Relaxed surfaces of CdMg4S5 (C2/m)

Miller indices refer to the conventional cell with roughly a = 12.3 Å, b = 3.7 Å, c = 9.1 Å, beta = 119.5°. A slab's termination, or an adsorbate's site, needn't be the most stable one. Unless it was free, the lattice is the bulk crystal's, which may come from another functional.

A (31-2) slab (4 Cd, 16 Mg and 20 S atoms), relaxed in r2SCAN+rVV10:
40
Lattice="8.2815 0 0 0.0055 8.2816 0 0 0 22.3634" pbc="T T F"
S 3.271 6.611 7.068
S 0.06 0.025 7.187
S 4.955 1.695 7.198
S 1.653 3.321 7.208
S 6.625 4.918 7.183
Cd 5.813 7.456 7.285
Mg 2.505 0.857 7.393
Mg 7.471 2.465 7.408
Mg 4.118 4.153 7.39
Mg 0.802 5.783 7.366
Mg 0.019 0.012 9.808
Mg 4.985 1.64 9.818
Mg 1.64 3.336 9.811
Mg 6.603 4.962 9.801
Cd 3.318 6.629 9.754
S 2.473 0.879 9.909
S 7.454 2.485 9.908
S 4.149 4.092 9.903
S 0.773 5.786 9.863
S 5.859 7.477 9.942
S 6.571 4.952 12.421
S 8.275 0.056 12.46
S 4.97 1.663 12.455
Mg 7.439 2.508 12.546
S 1.67 3.269 12.454
S 3.374 6.643 12.501
Mg 2.502 0.812 12.552
Mg 4.123 4.136 12.555
Cd 0.829 5.801 12.61
Mg 5.826 7.467 12.562
Mg 4.953 1.683 14.955
Mg 1.637 3.291 14.97
Mg 3.345 6.646 14.997
Mg 0.03 8.277 14.974
Cd 6.617 4.974 15.078
S 2.49 0.827 15.155
S 7.469 2.453 15.165
S 4.083 4.123 15.177
S 5.804 7.511 15.18
S 0.877 5.819 15.295

A (101) slab (4 Cd, 16 Mg and 20 S atoms), relaxed in r2SCAN+rVV10:
40
Lattice="3.7041 0 0 0 18.5225 0 0 0 22.3337" pbc="T T F"
S 0 14.793 7.087
S 0 18.459 7.147
S 0 3.799 7.166
S 0 7.436 7.198
S 0 11.104 7.181
Cd 1.852 1.869 7.272
Mg 1.852 5.622 7.393
Mg 1.852 9.268 7.375
Mg 1.852 12.93 7.376
Mg 1.852 16.641 7.363
Mg 0 0.058 9.777
Mg 0 3.724 9.784
Mg 0 7.4 9.813
Mg 0 11.077 9.799
Cd 0 14.823 9.752
S 1.852 1.88 9.918
S 1.852 5.567 9.897
S 1.852 9.247 9.872
S 1.852 12.88 9.887
S 1.852 16.77 9.88
S 0 0.008 12.437
S 0 3.694 12.416
S 0 11.217 12.447
Mg 1.852 1.851 12.549
S 0 7.327 12.454
Mg 1.852 13.02 12.535
S 0 14.85 12.462
Mg 1.852 16.697 12.521
Mg 1.852 5.516 12.556
Cd 1.852 9.274 12.582
Mg 0 18.475 14.94
Mg 0 7.456 14.97
Mg 0 11.167 14.958
Mg 0 14.829 14.959
Cd 0 3.706 15.061
S 1.852 16.661 15.136
S 1.852 1.776 15.168
S 1.852 5.638 15.187
S 1.852 9.304 15.246
S 1.852 12.994 15.153

A (201) slab (6 Cd, 24 Mg and 30 S atoms), relaxed in r2SCAN+rVV10 with the first 22 atoms held:
60
Lattice="7.4083 0 0 1.8521 13.2294 0 0 0 25.3778" pbc="T T F"
S 3.704 5.279 10.856
S 7.408 5.279 10.856
Cd 1.852 3.376 11.238
Cd 5.556 3.376 11.238
S 3.704 1.473 11.62
S 7.408 1.473 11.62
Mg 3.704 12.933 11.972
Mg 7.408 12.933 11.972
S 1.852 11.132 12.293
S 5.556 11.132 12.293
Mg 3.704 9.327 12.727
Mg 7.408 9.327 12.727
S 1.852 7.527 13.071
S 5.556 7.527 13.071
Mg 3.704 5.728 13.415
Mg 7.408 5.728 13.415
S 1.852 3.923 13.849
S 5.556 3.923 13.849
Mg 3.704 2.121 14.17
Mg 7.408 2.121 14.17
S 1.852 0.352 14.522
S 5.556 0.352 14.522
S 1.852 9.818 6.979
Cd 3.535 8.104 7.561
Cd 7.578 8.104 7.556
S 5.558 6.595 7.776
S 1.852 6.113 7.923
S 5.555 2.849 8.543
Mg 3.664 4.513 8.474
Mg 7.443 4.517 8.471
S 1.846 2.691 8.585
Mg 3.691 0.994 9.161
Mg 7.422 0.979 9.17
S 7.393 12.484 9.339
Mg 1.854 10.653 9.388
S 3.723 12.434 9.359
Mg 5.557 10.749 9.889
S 3.726 8.879 10.142
S 7.385 8.894 10.138
Mg 5.556 7.095 10.387
Mg 1.854 7.069 10.522
Cd 1.85 11.656 14.873
Cd 5.555 11.668 15.039
S 3.738 9.729 15.346
S 7.373 9.743 15.341
Mg 5.554 7.861 15.505
S 7.393 6.212 16.045
S 3.719 6.172 16.062
Mg 1.852 7.99 16.158
Mg 1.839 4.441 16.277
Mg 5.57 4.432 16.296
S 3.704 2.606 16.813
S 7.414 2.712 16.778
Mg 5.567 0.925 16.948
Mg 1.846 0.921 16.951
S 1.851 12.539 17.525
Mg 3.454 10.649 17.688
Mg 7.656 10.65 17.687
S 5.553 12.095 17.693
S 1.851 9.012 18.413

A (201) slab (6 Cd, 24 Mg and 30 S atoms), relaxed in r2SCAN+rVV10:
60
Lattice="7.4083 0 0 1.8521 13.2294 0 0 0 25.3778" pbc="T T F"
S 7.409 3.658 6.879
Mg 1.608 2.04 7.654
Mg 5.801 2.041 7.655
S 3.706 0.6 7.758
S 7.409 0.199 7.943
Mg 3.73 11.863 8.453
Mg 7.378 11.868 8.45
S 1.842 10.062 8.588
S 5.556 10.167 8.552
Cd 3.694 8.254 9.04
Mg 7.412 4.612 9.14
Cd 7.415 8.257 9.092
S 5.546 6.429 9.341
S 1.868 6.371 9.37
S 1.875 2.857 10.001
S 5.531 2.88 9.997
Mg 3.702 4.718 9.977
Mg 3.704 1.047 10.366
Mg 7.413 0.971 10.51
S 3.732 12.443 10.868
S 7.38 12.448 10.869
Mg 1.857 10.603 11.153
Mg 5.551 10.615 11.181
S 3.709 8.831 11.641
S 7.404 8.846 11.673
Mg 1.839 7.005 11.9
Mg 5.571 7.013 11.899
S 3.71 5.253 12.404
S 7.407 5.284 12.392
Cd 1.785 3.379 12.685
Cd 5.623 3.374 12.693
S 3.698 1.499 12.974
S 7.41 1.468 12.986
Mg 3.69 12.969 13.479
Mg 7.421 12.976 13.478
S 1.856 11.136 13.705
S 5.551 11.15 13.737
Mg 3.71 9.367 14.197
Mg 7.403 9.378 14.225
S 1.88 7.534 14.508
S 5.529 7.539 14.51
Mg 7.404 5.781 14.868
Mg 3.704 5.705 15.012
Mg 3.706 2.035 15.401
S 1.877 3.872 15.381
S 5.534 3.896 15.377
S 1.862 0.323 16.037
S 5.541 0.381 16.008
Mg 7.405 2.14 16.238
Cd 1.846 11.724 16.286
Cd 5.567 11.727 16.337
S 3.704 9.815 16.825
S 7.418 9.92 16.789
Mg 1.883 8.114 16.928
Mg 5.53 8.118 16.925
S 7.408 6.553 17.435
S 3.702 6.152 17.619
Mg 1.607 4.711 17.723
Mg 5.8 4.712 17.724
S 7.408 3.094 18.498

A (001) slab (4 Cd, 16 Mg and 20 S atoms), relaxed in r2SCAN+rVV10 with the first 18 atoms held:
40
Lattice="6.4141 0 0 2.1391 7.0927 0 0 0 30.1751" pbc="T T F"
S 2.142 3.223 11.837
S 3.211 6.769 11.837
Mg 3.174 0.977 12.655
Mg 4.244 4.523 12.655
S 5.269 2.28 13.429
S 6.339 5.826 13.429
Cd 0 0 14.258
Cd 1.07 3.546 14.258
S 2.215 1.267 15.088
S 3.284 4.813 15.088
Mg 4.309 2.569 15.862
Mg 5.379 6.116 15.862
S 5.342 0.323 16.679
S 6.412 3.87 16.679
Mg 1.097 1.604 17.408
Mg 2.166 5.15 17.408
S 3.211 2.901 18.207
S 4.28 6.447 18.207
S 5.759 6.03 7.072
Mg 5.483 0.034 8.12
Mg 6.657 4.069 8.139
S 0.958 1.67 8.56
S 2.354 5.084 8.832
Mg 4.458 6.439 9.114
Mg 3.152 2.892 9.646
S 4.242 0.69 10.243
S 5.371 4.161 10.3
Mg 6.422 1.914 11.015
Mg 7.525 5.48 11.122
Mg 4.189 0.651 19.016
Mg 5.312 4.231 19.07
S 6.366 1.954 19.726
S 7.541 5.438 19.802
Mg 2.101 3.199 20.354
Mg 3.007 6.836 20.854
S 2.938 1.08 21.271
S 4.36 4.48 21.549
Cd 5.148 2.147 22.145
Cd 6.265 6.012 22.168
S 6.104 0.07 23.084

A (001) slab (4 Cd, 16 Mg and 20 S atoms), relaxed in r2SCAN+rVV10:
40
Lattice="6.4141 0 0 2.1391 7.0927 0 0 0 30.1751" pbc="T T F"
Cd 2.575 7.008 7.533
S 2.449 1.202 7.963
S 3.386 4.751 7.973
Mg 4.268 2.642 8.941
Mg 5.312 6.064 8.936
S 5.355 0.343 9.494
S 6.418 3.853 9.553
Mg 1.173 1.657 10.24
Mg 2.171 5.067 10.243
S 3.223 2.886 11.198
S 4.281 6.462 11.184
Mg 5.386 4.188 11.885
Mg 4.26 0.64 11.995
S 6.431 1.918 12.634
S 7.512 5.485 12.626
Mg 2.099 3.236 13.511
Mg 3.182 6.778 13.478
S 3.141 0.99 14.287
S 4.221 4.528 14.26
Cd 5.356 2.26 15.084
Cd 6.416 5.796 15.091
S 1.138 3.528 15.915
S 2.217 7.066 15.889
Mg 2.176 1.278 16.697
Mg 3.26 4.821 16.664
S 4.261 2.572 17.549
S 5.342 6.139 17.541
Mg 5.373 0.324 18.18
Mg 6.387 3.868 18.29
S 1.078 1.595 18.991
S 2.136 5.17 18.977
Mg 3.188 2.989 19.932
Mg 4.186 6.399 19.935
S 5.355 4.204 20.622
S 4.279 0.62 20.681
Mg 6.461 1.992 21.239
Mg 7.505 5.414 21.234
S 1.972 3.305 22.202
S 2.91 6.854 22.212
Cd 2.784 1.048 22.642

A (101) slab (6 Cd, 24 Mg and 30 S atoms), relaxed in r2SCAN+rVV10 with the first 20 atoms held:
60
Lattice="3.7041 0 0 0 18.5225 0 0 0 27.5704" pbc="T T F"
S 0 3.697 12.427
S 0 0.01 12.476
Mg 1.852 1.842 12.496
Mg 1.852 5.527 12.468
S 0 7.33 12.474
Cd 1.852 9.271 12.476
S 0 11.212 12.478
Mg 1.852 13.016 12.484
S 0 14.845 12.525
Mg 1.852 16.7 12.457
S 1.852 16.665 15.045
S 1.852 1.776 15.092
Cd 0 3.716 15.094
S 1.852 5.657 15.097
Mg 0 7.461 15.102
S 1.852 9.291 15.144
Mg 0 11.145 15.075
S 1.852 12.978 15.094
Mg 0 14.81 15.114
Mg 0 18.494 15.087
S 0 14.796 7.114
S 0 3.795 7.158
S 0 7.435 7.182
S 0 11.111 7.173
S 0 18.455 7.157
Cd 1.852 1.862 7.257
Mg 1.852 9.273 7.339
Mg 1.852 5.621 7.366
Mg 1.852 12.936 7.37
Mg 1.852 16.638 7.363
Mg 0 0.06 9.808
Mg 0 3.72 9.786
Mg 0 7.399 9.816
S 1.852 9.246 9.828
Mg 0 11.08 9.809
Cd 0 14.822 9.799
S 1.852 1.882 9.903
S 1.852 5.567 9.869
S 1.852 12.877 9.879
S 1.852 16.771 9.875
S 0 0.111 17.691
S 0 3.741 17.742
S 0 7.421 17.702
S 0 11.106 17.667
S 0 14.739 17.695
Mg 1.852 1.908 17.761
Mg 1.852 5.589 17.755
Mg 1.852 9.267 17.784
Mg 1.852 12.928 17.763
Cd 1.852 16.688 17.771
Mg 0 0.051 20.201
Mg 0 3.714 20.231
Mg 0 7.367 20.205
Mg 0 14.872 20.207
Cd 0 11.125 20.313
S 1.852 1.877 20.397
S 1.852 5.552 20.388
S 1.852 9.192 20.413
S 1.852 13.055 20.414
S 1.852 16.714 20.456

A (31-2) slab (6 Cd, 24 Mg and 30 S atoms), relaxed in r2SCAN+rVV10 with the first 20 atoms held:
60
Lattice="8.2815 0 0 0.0055 8.2816 0 0 0 27.6021" pbc="T T F"
S 6.569 4.951 12.429
S 8.277 0.055 12.504
Mg 2.504 0.818 12.505
S 4.969 1.661 12.491
Mg 7.435 2.503 12.477
S 1.662 3.266 12.479
Mg 4.118 4.129 12.463
Cd 0.831 5.801 12.491
Mg 5.826 7.474 12.52
S 3.375 6.651 12.554
S 4.084 4.125 15.048
S 2.484 0.834 15.111
Mg 4.95 1.676 15.097
S 7.458 2.439 15.098
Mg 1.633 3.302 15.082
Cd 6.628 4.975 15.111
Mg 3.341 6.647 15.139
S 5.797 7.51 15.123
Mg 0.024 8.273 15.125
S 0.89 5.825 15.173
S 3.273 6.612 7.079
S 0.059 0.026 7.184
S 4.953 1.695 7.2
S 1.652 3.319 7.202
S 6.623 4.918 7.174
Mg 0.804 5.784 7.338
Cd 5.814 7.457 7.273
Mg 2.505 0.855 7.383
Mg 7.469 2.464 7.391
Mg 4.116 4.153 7.372
Mg 0.018 0.015 9.831
Mg 4.983 1.635 9.841
Mg 1.637 3.33 9.822
Mg 6.601 4.963 9.804
S 0.774 5.785 9.828
Cd 3.322 6.633 9.788
S 2.47 0.879 9.9
S 7.45 2.484 9.891
S 4.145 4.091 9.884
S 5.862 7.477 9.931
S 0.003 0.01 17.711
S 4.984 1.616 17.702
S 1.597 3.299 17.671
S 3.314 6.685 17.719
Mg 2.471 0.859 17.761
Mg 7.436 2.479 17.771
Cd 4.137 4.143 17.814
S 6.685 4.99 17.774
Mg 0.858 5.813 17.798
Mg 5.822 7.446 17.78
Mg 8.266 0.03 20.211
Mg 4.948 1.639 20.219
Mg 3.343 6.623 20.23
Cd 1.645 3.319 20.329
Mg 6.655 4.992 20.264
S 2.501 0.8 20.402
S 7.394 2.469 20.418
S 0.836 5.858 20.428
S 5.807 7.457 20.4
S 4.186 4.164 20.523
